Relaxed structures from a DFT study of an adatom of Au on free-standing monolayer InSe

They can include metastable forms and reference structures, such as a clean host or a free molecule. Learned potentials proposed many of the starting structures, and made any amorphous part.

A slab (AuIn72Se72, charge +2, net moment 1 μB), relaxed in r2SCAN+rVV10:
145
Lattice="24.0428 0 0 -12.0214 20.8217 0 0 0 21" pbc="T T F"
Se -5.999 12.711 7.55
Se 10.011 12.705 7.538
Se 14.034 12.707 7.537
Se -7.982 16.171 7.534
Se 12.046 16.162 7.51
Se -9.954 19.62 7.507
Se 9.938 19.651 7.492
Se 7.982 2.31 7.634
Se 12.012 2.306 7.634
Se 16.047 2.32 7.632
Se 5.989 5.762 7.622
Se 9.993 5.771 7.649
Se 18.041 5.771 7.615
Se -3.999 9.242 7.585
Se 4.002 9.233 7.606
Se 7.995 9.237 7.59
Se 12.014 9.247 7.595
Se 16.038 9.243 7.575
Se -1.998 12.713 7.639
Se 2.014 12.715 7.641
Se 6.008 12.708 7.564
Se -3.995 16.2 7.588
Se 0.009 16.212 7.62
Se 4.011 16.205 7.585
Se 7.994 16.175 7.551
Se -6.009 19.67 7.59
Se -2.01 19.677 7.591
Se 2.004 19.679 7.591
Se 6.009 19.69 7.6
Se 3.968 2.328 7.665
Se 20.081 2.345 7.716
Se -0.021 2.351 7.705
Se 1.986 5.742 7.726
Se -1.999 5.75 7.713
Se 14.028 5.776 7.651
Se 0.003 9.226 7.657
In 12.018 20.747 8.613
In 10.033 17.327 8.725
In -6.004 10.411 8.848
In 9.997 10.409 8.844
In 14.037 10.408 8.835
In 12.022 13.846 8.804
In 8.017 13.855 8.828
In 16.037 13.86 8.816
In -6.011 17.347 8.845
In 14.051 17.302 8.792
In 6.015 17.363 8.846
In 16.017 0.001 8.89
In 20.025 -0.002 8.893
In 9.996 3.447 8.894
In 14.026 3.449 8.891
In 5.994 3.47 8.929
In 18.028 3.486 8.932
In 4.016 6.941 8.918
In 7.976 6.942 8.89
In 12.008 6.945 8.868
In 16.051 6.951 8.877
In 20.017 6.956 8.903
In -2.017 10.387 8.889
In 2.019 10.39 8.893
In 6.003 10.409 8.869
In -4.029 13.885 8.852
In 0.007 13.895 8.867
In 4.04 13.892 8.856
In -2.008 17.372 8.87
In 2.023 17.374 8.872
In -8.006 20.811 8.869
In -4.01 20.81 8.892
In -0.005 20.801 8.888
In 2.003 3.445 9.019
In -0.009 6.936 8.972
In -2.001 3.485 9.066
In 12.107 20.265 11.359
In 10.085 17.18 11.512
In -6.023 10.438 11.632
In 9.998 10.41 11.631
In 14.033 10.407 11.622
In 12.032 13.82 11.593
In -4.032 13.894 11.64
In 4.049 13.906 11.644
In 8.026 13.86 11.614
In 16.038 13.851 11.601
In -9.947 17.231 11.585
In -6.002 17.346 11.631
In 6.025 17.374 11.629
In 16.001 0.006 11.675
In 19.989 0.008 11.679
In 9.995 3.447 11.685
In 5.991 3.466 11.718
In 14.018 3.453 11.682
In 18.01 3.502 11.718
In 7.978 6.945 11.678
In 12.003 6.948 11.662
In 4.037 6.98 11.696
In 16.037 6.959 11.666
In 19.974 7.025 11.68
In -2.023 10.411 11.681
In 2.027 10.415 11.684
In 6.016 10.431 11.655
In 0.01 13.906 11.661
In -2.005 17.374 11.657
In 2.03 17.377 11.66
In -7.999 20.806 11.656
In -4.013 20.809 11.678
In -0.012 20.801 11.673
In 2.014 3.476 11.813
In -0.013 6.976 11.754
In -1.99 3.607 11.864
Se 12.01 2.301 12.938
Se 10.003 5.783 12.912
Se 14.016 5.792 12.899
Se 8.012 9.265 12.934
Se 12.017 9.271 12.893
Se 16.024 9.274 12.919
Se -6.023 12.735 12.921
Se 6.038 12.747 12.93
Se 10.026 12.723 12.902
Se 14.032 12.717 12.893
Se -2.01 12.752 12.892
Se 2.03 12.756 12.896
Se -7.983 16.145 12.91
Se 12.057 16.144 12.876
Se -4.005 16.201 12.915
Se 0.014 16.218 12.91
Se 4.041 16.212 12.92
Se 8.065 16.207 12.863
Se -9.991 19.545 12.908
Se -6.022 19.639 12.941
Se 5.984 19.663 12.949
Se 4.014 2.255 13.012
Se 8.001 2.295 12.965
Se 16.015 2.311 12.966
Se 20.016 2.311 12.99
Se 2.039 5.85 12.988
Se 6.005 5.781 12.988
Se 18.013 5.815 12.98
Se -2.091 5.959 13.031
Se -4.048 9.322 12.966
Se 0.004 9.314 12.967
Se 4.033 9.292 12.97
Se 9.879 19.489 13.024
Se -2.013 19.664 12.963
Se 1.994 19.669 12.963
Au 23.07 0.801 13.373
Se 0.02 2.963 13.508

A slab (AuIn72Se72, charge +1), relaxed in r2SCAN+rVV10:
145
Lattice="24.0428 0 0 -12.0214 20.8217 0 0 0 21" pbc="T T F"
Se 12.045 16.161 7.546
Se -9.954 19.616 7.529
Se 9.935 19.646 7.514
Se 7.998 2.314 7.627
Se 12.017 2.314 7.618
Se 16.037 2.325 7.63
Se 6 5.77 7.623
Se 10.008 5.776 7.609
Se 14.02 5.778 7.609
Se 18.03 5.776 7.622
Se 0.003 9.241 7.632
Se 3.997 9.247 7.61
Se 8.002 9.239 7.604
Se 12.016 9.238 7.588
Se 16.034 9.24 7.592
Se -3.995 9.253 7.604
Se -5.991 12.713 7.576
Se -1.991 12.718 7.608
Se 2.006 12.721 7.61
Se 6.001 12.714 7.588
Se 10.012 12.703 7.573
Se 14.034 12.702 7.571
Se -7.98 16.168 7.566
Se -3.988 16.191 7.595
Se 0.009 16.198 7.606
Se 4.006 16.199 7.599
Se 7.99 16.174 7.587
Se -6.003 19.663 7.607
Se -2.004 19.668 7.61
Se 2.003 19.672 7.615
Se 6.005 19.686 7.626
Se -0.024 2.349 7.711
Se 3.976 2.326 7.668
Se 20.071 2.344 7.731
Se -2.001 5.759 7.712
Se 1.986 5.753 7.72
In 12.014 20.747 8.624
In 12.025 13.839 8.838
In 16.044 13.85 8.845
In -9.988 17.299 8.82
In 10.028 17.325 8.756
In 8.023 0 8.894
In 12.017 0.003 8.893
In 16.008 0.015 8.902
In 6.013 3.474 8.92
In 10.013 3.47 8.894
In 14.016 3.474 8.896
In 18.008 3.491 8.937
In 8.01 6.931 8.891
In 12.013 6.932 8.88
In 16.019 6.938 8.886
In 4.023 6.952 8.91
In 20.009 6.96 8.904
In -6.009 10.407 8.865
In -2.001 10.412 8.897
In 2.005 10.413 8.897
In 6.004 10.405 8.878
In 10.014 10.39 8.865
In 14.023 10.389 8.858
In 8.01 13.847 8.857
In -3.999 13.874 8.87
In 0.006 13.884 8.884
In 4.009 13.882 8.875
In -5.991 17.337 8.864
In -1.993 17.352 8.882
In 2.005 17.356 8.887
In 5.997 17.356 8.873
In -7.997 20.812 8.877
In 7.997 20.819 8.912
In 2.008 3.456 9.006
In -0.01 6.964 8.962
In -2.006 3.496 9.063
In 12.118 20.265 11.371
In 10.081 17.182 11.542
In 14.02 10.388 11.644
In 18.016 10.433 11.649
In 12.034 13.814 11.625
In 16.046 13.842 11.63
In 8.019 13.853 11.641
In -9.944 17.23 11.611
In -5.982 17.336 11.649
In 8.021 -0.001 11.679
In 12.011 0.003 11.678
In 15.992 0.02 11.686
In 19.98 0.009 11.697
In 6.011 3.471 11.708
In 10.012 3.471 11.68
In 14.008 3.478 11.683
In 17.993 3.506 11.721
In 8.011 6.933 11.678
In 12.009 6.936 11.666
In 16.007 6.946 11.673
In -0.011 7.003 11.742
In 4.043 6.989 11.688
In 19.967 7.028 11.681
In -2.007 10.434 11.684
In 2.013 10.436 11.684
In 6.017 10.425 11.665
In 10.015 10.392 11.651
In -4 13.883 11.656
In 0.009 13.895 11.669
In 4.017 13.894 11.66
In -1.989 17.355 11.668
In 2.012 17.36 11.674
In 6.005 17.367 11.654
In -7.987 20.806 11.662
In 2.023 3.488 11.797
In -1.999 3.618 11.856
Se 8.013 9.256 12.939
Se 12.017 9.253 12.935
Se 16.023 9.264 12.934
Se -6.007 12.734 12.937
Se 6.024 12.743 12.942
Se 10.024 12.714 12.923
Se 14.036 12.707 12.916
Se -1.998 12.75 12.947
Se 2.019 12.753 12.948
Se -7.974 16.146 12.928
Se 12.06 16.147 12.902
Se -3.994 16.193 12.939
Se 0.012 16.205 12.949
Se 4.028 16.204 12.944
Se 8.056 16.207 12.885
Se -9.98 19.55 12.923
Se -6.01 19.642 12.942
Se 4.02 2.264 12.998
Se 8.014 2.305 12.964
Se 12.011 2.313 12.958
Se 16.004 2.321 12.98
Se 20.013 2.322 12.99
Se 6.012 5.785 12.975
Se 10.013 5.783 12.955
Se 14.009 5.791 12.954
Se 18.007 5.817 12.982
Se 2.038 5.856 12.972
Se -2.086 5.965 13.022
Se -4.036 9.324 12.964
Se 0.007 9.319 12.988
Se 4.023 9.294 12.967
Se 9.873 19.496 13.046
Se -2.008 19.661 12.956
Se 1.989 19.667 12.96
Se 5.973 19.667 12.96
Au 23.064 0.812 13.362
Se 0.023 2.968 13.486

A slab (AuIn72Se72, charge +1), relaxed in r2SCAN+rVV10:
145
Lattice="24.0428 0 0 -12.0214 20.8217 0 0 0 21" pbc="T T F"
Se 12.044 16.159 7.544
Se -9.955 19.615 7.522
Se 9.935 19.644 7.518
Se 7.997 2.313 7.623
Se 12.016 2.313 7.614
Se 16.036 2.323 7.626
Se 5.999 5.768 7.62
Se 10.006 5.774 7.605
Se 14.019 5.776 7.604
Se 18.03 5.774 7.617
Se 0.002 9.24 7.629
Se 3.996 9.245 7.607
Se 8.001 9.237 7.6
Se 12.015 9.236 7.583
Se 16.033 9.238 7.588
Se -3.996 9.251 7.598
Se -5.992 12.711 7.571
Se -1.992 12.716 7.604
Se 2.005 12.719 7.606
Se 6.001 12.712 7.584
Se 10.01 12.702 7.569
Se 14.033 12.699 7.564
Se -7.981 16.166 7.561
Se -3.989 16.189 7.589
Se 0.009 16.196 7.602
Se 4.006 16.197 7.596
Se 7.989 16.172 7.581
Se -6.004 19.662 7.605
Se -2.005 19.667 7.605
Se 2.002 19.67 7.61
Se 6.004 19.684 7.621
Se -0.023 2.348 7.704
Se 3.976 2.324 7.666
Se 20.071 2.342 7.725
Se -2.002 5.757 7.71
Se 1.985 5.752 7.715
In 12.016 20.749 8.623
In 12.025 13.836 8.833
In 16.042 13.848 8.838
In -9.988 17.299 8.815
In 10.026 17.321 8.755
In 8.023 -0.001 8.89
In 12.016 0.001 8.888
In 16.007 0.012 8.897
In 6.013 3.473 8.918
In 10.012 3.468 8.89
In 14.015 3.473 8.892
In 18.009 3.49 8.931
In 8.009 6.929 8.887
In 12.012 6.931 8.875
In 16.018 6.935 8.881
In 4.022 6.951 8.907
In 20.007 6.96 8.9
In -6.009 10.405 8.859
In -2.002 10.41 8.893
In 2.005 10.412 8.894
In 6.004 10.403 8.874
In 10.013 10.389 8.859
In 14.023 10.387 8.853
In 8.009 13.846 8.853
In -4 13.873 8.865
In 0.005 13.883 8.88
In 4.009 13.879 8.871
In -5.992 17.335 8.859
In -1.994 17.351 8.877
In 2.004 17.355 8.882
In 5.997 17.354 8.87
In -8 20.809 8.874
In 7.993 20.82 8.91
In 2.006 3.455 9.001
In -0.01 6.963 8.959
In -2.005 3.493 9.059
In 12.125 20.266 11.371
In 10.077 17.177 11.542
In 10.014 10.389 11.646
In 14.019 10.385 11.638
In 18.017 10.43 11.644
In 12.034 13.81 11.62
In 16.046 13.837 11.623
In 8.017 13.852 11.637
In -9.942 17.227 11.607
In -5.982 17.334 11.644
In 8.021 -0.002 11.675
In 12.01 0.001 11.674
In 15.991 0.018 11.682
In 19.977 0.007 11.696
In 6.01 3.468 11.706
In 10.011 3.469 11.676
In 14.007 3.476 11.678
In 17.993 3.504 11.716
In 8.01 6.931 11.674
In 12.008 6.933 11.661
In 16.006 6.943 11.668
In -0.012 7.001 11.739
In 4.042 6.988 11.685
In 19.966 7.027 11.678
In -2.008 10.432 11.68
In 2.012 10.434 11.68
In 6.016 10.423 11.661
In -4.001 13.882 11.651
In 0.008 13.893 11.664
In 4.015 13.892 11.656
In -1.99 17.354 11.663
In 2.011 17.359 11.669
In 6.005 17.364 11.652
In -7.992 20.803 11.659
In 2.024 3.489 11.793
In -1.999 3.616 11.853
Se 14.008 5.789 12.95
Se 8.012 9.254 12.935
Se 12.017 9.251 12.93
Se 16.023 9.262 12.928
Se -6.008 12.731 12.931
Se -2 12.749 12.942
Se 6.023 12.741 12.938
Se 10.023 12.712 12.917
Se 14.036 12.703 12.911
Se 2.017 12.751 12.944
Se -7.973 16.141 12.922
Se 12.06 16.142 12.896
Se -3.994 16.192 12.934
Se 0.011 16.203 12.944
Se 4.026 16.202 12.939
Se 8.053 16.203 12.886
Se -9.979 19.544 12.925
Se -6.011 19.641 12.936
Se 4.019 2.263 12.994
Se 8.014 2.303 12.962
Se 12.011 2.311 12.953
Se 16.003 2.319 12.975
Se 20.011 2.321 12.986
Se 6.011 5.783 12.972
Se 10.013 5.781 12.951
Se 18.006 5.815 12.977
Se 2.038 5.856 12.97
Se -2.087 5.964 13.017
Se -4.037 9.322 12.96
Se 0.005 9.318 12.985
Se 4.022 9.293 12.964
Se 9.875 19.496 13.037
Se -2.008 19.659 12.952
Se 1.988 19.665 12.956
Se 5.971 19.664 12.958
Au 23.066 0.811 13.359
Se 0.023 2.968 13.482

A slab (AuIn72Se72, net moment 1 μB), relaxed in r2SCAN+rVV10:
145
Lattice="24.0428 0 0 -12.0214 20.8217 0 0 0 21" pbc="T T F"
Se 8.007 2.312 7.634
Se 12.02 2.315 7.636
Se 16.034 2.324 7.65
Se -0.026 2.417 7.592
Se 6.008 5.779 7.631
Se 10.013 5.784 7.629
Se 14.02 5.785 7.636
Se 18.028 5.775 7.649
Se -4.002 9.256 7.636
Se 0.003 9.25 7.647
Se 4.008 9.26 7.632
Se 8.012 9.254 7.635
Se 12.019 9.254 7.631
Se 16.029 9.25 7.635
Se -6.001 12.721 7.633
Se -1.994 12.719 7.643
Se 2.011 12.725 7.64
Se 6.015 12.729 7.633
Se 10.024 12.728 7.635
Se 14.028 12.725 7.644
Se -8.002 16.181 7.647
Se -3.994 16.187 7.641
Se 0.013 16.195 7.641
Se 4.014 16.204 7.644
Se 8.001 16.198 7.646
Se -9.962 19.61 7.582
Se -5.993 19.651 7.638
Se -1.997 19.661 7.628
Se 2.008 19.667 7.637
Se 9.977 19.669 7.623
Se 3.992 2.311 7.658
Se -2.014 5.775 7.707
Se 2 5.783 7.692
Se 12.031 16.202 7.693
Se 6.032 19.689 7.715
Se 20.057 2.305 7.779
In 0.035 0.058 8.732
In 12.022 -0.001 8.908
In 16.012 0.016 8.931
In 1.99 3.458 8.941
In 6.009 3.471 8.916
In 10.012 3.472 8.906
In 14.019 3.474 8.916
In 8.011 6.939 8.907
In 12.014 6.942 8.907
In 16.022 6.939 8.915
In 4.024 6.955 8.919
In 20.011 6.956 8.931
In -6.009 10.409 8.908
In -2.001 10.408 8.923
In 2.008 10.412 8.917
In 6.01 10.417 8.91
In 10.016 10.412 8.908
In 14.024 10.406 8.909
In -8.003 13.869 8.916
In -3.999 13.874 8.916
In 0.009 13.882 8.916
In 4.015 13.886 8.913
In 8.018 13.881 8.913
In 12.022 13.868 8.931
In -5.998 17.337 8.918
In 6.008 17.349 8.943
In -1.992 17.351 8.912
In 2.011 17.356 8.922
In 10.006 17.367 8.925
In -8.006 20.801 8.899
In -3.996 20.819 8.909
In -1.983 3.486 9.03
In 18.011 3.483 8.963
In -0.007 6.956 8.954
In -9.994 17.341 8.956
In 8.045 20.798 9.027
In 12.11 19.859 11.323
In 12.002 0 11.692
In 15.959 0.02 11.708
In 2.004 3.429 11.73
In 6.008 3.467 11.701
In 10.007 3.472 11.691
In 14.006 3.479 11.702
In 17.99 3.496 11.743
In 8.008 6.937 11.693
In 12.008 6.942 11.692
In 16.012 6.944 11.701
In -0.007 6.962 11.735
In 4.025 6.96 11.698
In 19.989 6.988 11.709
In -6.012 10.411 11.692
In -1.999 10.412 11.71
In 2.012 10.417 11.703
In 6.014 10.422 11.695
In 10.014 10.407 11.693
In 14.023 10.398 11.693
In -7.984 13.836 11.7
In 12.029 13.843 11.714
In -3.992 13.871 11.701
In 0.013 13.882 11.7
In 4.017 13.885 11.699
In 8.027 13.888 11.695
In -5.974 17.33 11.704
In 6.02 17.35 11.726
In -1.983 17.35 11.697
In 2.016 17.355 11.708
In 10.14 17.395 11.72
In -7.993 20.791 11.683
In -3.997 20.817 11.692
In -1.984 3.538 11.825
In -9.911 17.237 11.757
In 7.958 20.792 11.826
Se 4.019 2.278 12.976
Se 8.011 2.308 12.97
Se 12.004 2.314 12.969
Se 15.99 2.324 13.005
Se 20 2.345 13.014
Se 2.027 5.794 12.952
Se 6.011 5.779 12.978
Se 10.01 5.783 12.97
Se 14.006 5.791 12.976
Se 18.007 5.813 13.005
Se -2.059 5.895 13.013
Se 8.011 9.25 12.967
Se -4.018 9.288 12.992
Se 0.012 9.279 12.996
Se 4.017 9.267 12.981
Se 12.016 9.251 12.97
Se 16.028 9.256 12.972
Se -5.985 12.705 12.985
Se -1.987 12.726 12.978
Se 2.016 12.729 12.976
Se 6.022 12.733 12.973
Se 10.014 12.71 12.983
Se 14.044 12.701 12.98
Se -7.914 16.114 13.026
Se 12.075 16.139 13.015
Se -3.971 16.182 12.978
Se 0.014 16.192 12.977
Se 4.011 16.188 12.988
Se 8.059 16.202 12.951
Se -9.909 19.577 13.015
Se -5.985 19.649 12.968
Se -2.007 19.66 12.977
Se 1.96 19.664 12.99
Se 5.891 19.662 13.007
Au 23.056 0.595 13.252
Se 0.029 2.773 13.365
Se 9.622 19.457 13.418

A slab (AuIn72Se72, net moment 1 μB), relaxed in r2SCAN+rVV10:
145
Lattice="24.0428 0 0 -12.0214 20.8217 0 0 0 21" pbc="T T F"
Se 8.004 2.317 7.635
Se 12.018 2.321 7.635
Se -0.028 2.42 7.603
Se 6.006 5.784 7.632
Se 10.012 5.789 7.628
Se 14.019 5.79 7.636
Se -4.003 9.261 7.638
Se 4.007 9.265 7.632
Se 8.01 9.259 7.634
Se 12.018 9.259 7.63
Se 16.029 9.255 7.634
Se -6.003 12.726 7.634
Se -1.995 12.724 7.644
Se 2.009 12.73 7.64
Se 6.013 12.734 7.632
Se 10.023 12.733 7.634
Se 14.027 12.729 7.643
Se -8.004 16.186 7.649
Se -3.996 16.192 7.641
Se 0.01 16.201 7.641
Se 4.012 16.209 7.643
Se 7.998 16.202 7.642
Se -9.964 19.615 7.584
Se -5.996 19.655 7.64
Se -2 19.667 7.628
Se 2.006 19.672 7.637
Se 9.971 19.672 7.622
Se 3.989 2.317 7.661
Se 16.033 2.33 7.65
Se -2.014 5.779 7.712
Se 1.998 5.787 7.696
Se 18.028 5.78 7.651
Se 0.001 9.254 7.65
Se 12.032 16.206 7.694
Se 6.03 19.695 7.715
Se 20.057 2.312 7.782
In 0.029 0.057 8.733
In 8.023 0.003 8.909
In 12.02 0.005 8.908
In 16.01 0.022 8.931
In 1.989 3.464 8.948
In 6.007 3.477 8.918
In 10.011 3.477 8.906
In 14.018 3.48 8.916
In 8.01 6.944 8.907
In 12.013 6.947 8.906
In 16.021 6.944 8.915
In 4.022 6.961 8.92
In 20.01 6.961 8.933
In -6.011 10.414 8.908
In -2.002 10.413 8.924
In 2.007 10.418 8.918
In 6.009 10.422 8.909
In 10.015 10.417 8.907
In 14.023 10.409 8.908
In -8.005 13.874 8.917
In -4 13.879 8.916
In 0.007 13.887 8.916
In 4.013 13.892 8.913
In 8.017 13.886 8.912
In 12.022 13.871 8.931
In -6 17.342 8.92
In -1.994 17.357 8.913
In 2.009 17.362 8.921
In 6.006 17.354 8.941
In 10.002 17.369 8.922
In -8.009 20.807 8.902
In -1.985 3.492 9.037
In 18.01 3.488 8.965
In -0.007 6.961 8.959
In -9.995 17.347 8.958
In 8.042 20.803 9.028
In 12.104 19.86 11.321
In 8.021 0.001 11.692
In 12 0.005 11.692
In 15.959 0.025 11.709
In 2.005 3.44 11.736
In 6.005 3.473 11.703
In 10.005 3.478 11.69
In 14.005 3.484 11.702
In 17.991 3.501 11.746
In 8.007 6.942 11.692
In 12.007 6.947 11.691
In 16.011 6.948 11.701
In -0.007 6.968 11.74
In 4.026 6.969 11.698
In 19.989 6.994 11.712
In -6.013 10.417 11.691
In -2 10.417 11.711
In 2.012 10.423 11.704
In 6.015 10.43 11.695
In 10.012 10.411 11.692
In 14.023 10.401 11.692
In -7.986 13.842 11.701
In 12.029 13.844 11.714
In -3.993 13.877 11.701
In 0.012 13.888 11.7
In 4.017 13.892 11.698
In 8.028 13.897 11.694
In -5.977 17.335 11.706
In -1.985 17.356 11.697
In 2.015 17.361 11.707
In 6.021 17.355 11.724
In 10.149 17.401 11.717
In -7.998 20.799 11.686
In -1.985 3.547 11.833
In -9.915 17.242 11.76
In 7.957 20.8 11.827
Se 8.063 16.211 12.948
Se 4.018 2.284 12.981
Se 8.01 2.314 12.97
Se 12.002 2.319 12.968
Se 15.988 2.329 13.005
Se 20 2.35 13.019
Se 2.03 5.804 12.958
Se 6.011 5.785 12.979
Se 10.008 5.788 12.969
Se 14.005 5.796 12.975
Se 18.006 5.818 13.007
Se -2.06 5.903 13.019
Se -4.019 9.295 12.993
Se 0.011 9.286 12.998
Se 4.018 9.276 12.981
Se 8.01 9.255 12.966
Se 12.014 9.256 12.969
Se 16.027 9.26 12.971
Se -5.986 12.711 12.985
Se -1.988 12.732 12.978
Se 2.016 12.736 12.976
Se 6.023 12.74 12.971
Se 10.012 12.714 12.981
Se 14.044 12.703 12.98
Se -7.916 16.118 13.029
Se 12.074 16.136 13.019
Se -3.973 16.188 12.979
Se 0.013 16.199 12.976
Se 4.012 16.194 12.987
Se -9.917 19.585 13.015
Se -5.99 19.655 12.968
Se -2.009 19.667 12.977
Se 1.959 19.67 12.989
Se 5.891 19.666 13.006
Au 23.06 0.603 13.252
Se 0.031 2.783 13.371
Se 9.626 19.466 13.416

A slab (AuIn72Se72, charge -1), relaxed in r2SCAN+rVV10:
145
Lattice="24.0428 0 0 -12.0214 20.8217 0 0 0 21" pbc="T T F"
Se -0.028 2.475 7.438
Se 3.994 2.298 7.618
Se 8.009 2.309 7.596
Se 12.023 2.315 7.602
Se 16.038 2.321 7.618
Se 2.009 5.81 7.627
Se 6.011 5.782 7.588
Se 10.016 5.786 7.594
Se 14.02 5.786 7.605
Se 18.026 5.773 7.615
Se -4.011 9.266 7.605
Se -0.001 9.264 7.603
Se 4.013 9.269 7.592
Se 8.015 9.26 7.602
Se 12.02 9.262 7.607
Se 16.027 9.255 7.611
Se -6.013 12.732 7.622
Se -2.001 12.726 7.616
Se 2.009 12.731 7.605
Se 6.017 12.731 7.611
Se 10.028 12.742 7.628
Se 14.025 12.736 7.639
Se -4.005 16.191 7.626
Se 0.008 16.198 7.614
Se 4.01 16.21 7.624
Se 7.967 16.187 7.556
Se -9.997 19.623 7.604
Se -5.992 19.646 7.616
Se -1.994 19.659 7.598
Se 2.016 19.666 7.605
Se -2.026 5.792 7.655
Se -8.032 16.201 7.662
Se 12.015 16.224 7.723
Se 6.063 19.691 7.725
Se 10.056 19.687 7.733
Se 20.056 2.279 7.766
In 1.959 3.462 8.846
In 16.028 0.01 8.902
In 0.098 0.23 8.882
In -1.949 3.476 8.947
In 5.999 3.467 8.869
In 10.011 3.471 8.868
In 14.027 3.471 8.881
In 18.024 3.475 8.931
In 8.009 6.942 8.868
In 12.015 6.947 8.875
In 16.025 6.939 8.883
In -0.007 6.957 8.895
In 4.024 6.96 8.874
In 20.01 6.959 8.894
In -6.014 10.417 8.885
In -2.003 10.41 8.887
In 2.009 10.415 8.876
In 6.012 10.421 8.88
In 10.014 10.424 8.883
In 14.023 10.416 8.889
In -8.013 13.892 8.915
In -4.005 13.878 8.897
In 0.008 13.883 8.886
In 4.015 13.891 8.883
In 8.015 13.919 8.887
In 12.022 13.895 8.934
In -6.016 17.341 8.91
In 6.031 17.335 8.924
In -1.998 17.352 8.886
In 2.011 17.359 8.895
In -8.026 20.785 8.879
In -4 20.816 8.876
In 0.007 20.819 8.872
In 9.934 17.335 8.978
In -10.033 17.382 9.003
In 8.092 20.779 9.062
In 12.073 19.725 11.327
In 1.973 3.381 11.637
In 15.957 0.012 11.676
In -1.963 3.496 11.75
In 5.998 3.462 11.652
In 10.003 3.472 11.651
In 14.01 3.476 11.667
In 17.996 3.492 11.709
In -0.004 6.944 11.676
In 4.015 6.946 11.652
In 8.002 6.937 11.653
In 12.008 6.945 11.658
In 16.016 6.942 11.667
In 19.996 6.973 11.672
In -6.008 10.405 11.668
In -1.996 10.402 11.674
In 2.012 10.41 11.662
In 6.014 10.422 11.663
In 10.009 10.414 11.666
In 14.026 10.4 11.673
In -7.983 13.842 11.699
In -3.99 13.868 11.682
In 0.017 13.877 11.669
In 4.02 13.884 11.668
In 8.034 13.94 11.676
In 12.032 13.853 11.716
In -5.976 17.33 11.698
In -1.98 17.348 11.67
In 6.058 17.332 11.715
In 2.021 17.354 11.68
In -8.002 20.772 11.663
In -3.997 20.812 11.658
In -0.018 20.818 11.655
In -9.915 17.248 11.807
In 10.211 17.491 11.761
In 7.975 20.773 11.863
Se 4.007 2.288 12.915
Se 8.008 2.311 12.927
Se 12.002 2.314 12.929
Se 2.02 5.76 12.881
Se 6.008 5.775 12.932
Se 10.007 5.783 12.93
Se 14.005 5.79 12.939
Se -2.048 5.864 12.947
Se 8.008 9.244 12.935
Se 12.013 9.249 12.941
Se 16.031 9.248 12.946
Se 0.015 9.261 12.948
Se 4.014 9.255 12.938
Se -1.98 12.715 12.948
Se 2.017 12.719 12.942
Se 6.027 12.731 12.931
Se 0.017 16.187 12.947
Se -5.966 19.653 12.95
Se -2.002 19.661 12.945
Se 15.989 2.323 12.971
Se 20.005 2.369 12.98
Se 18.007 5.813 12.971
Se -4.009 9.275 12.958
Se -5.975 12.693 12.967
Se 10.002 12.706 12.956
Se 14.052 12.686 12.973
Se -7.886 16.102 13.043
Se -3.959 16.177 12.958
Se 4.01 16.184 12.954
Se 8.065 16.205 12.977
Se -9.872 19.595 13.041
Se 5.859 19.65 12.985
Se 1.951 19.664 12.962
Se 12.087 16.102 13.059
Au 23.026 0.542 13.264
Se 0.03 2.721 13.297
Se 9.524 19.472 13.562
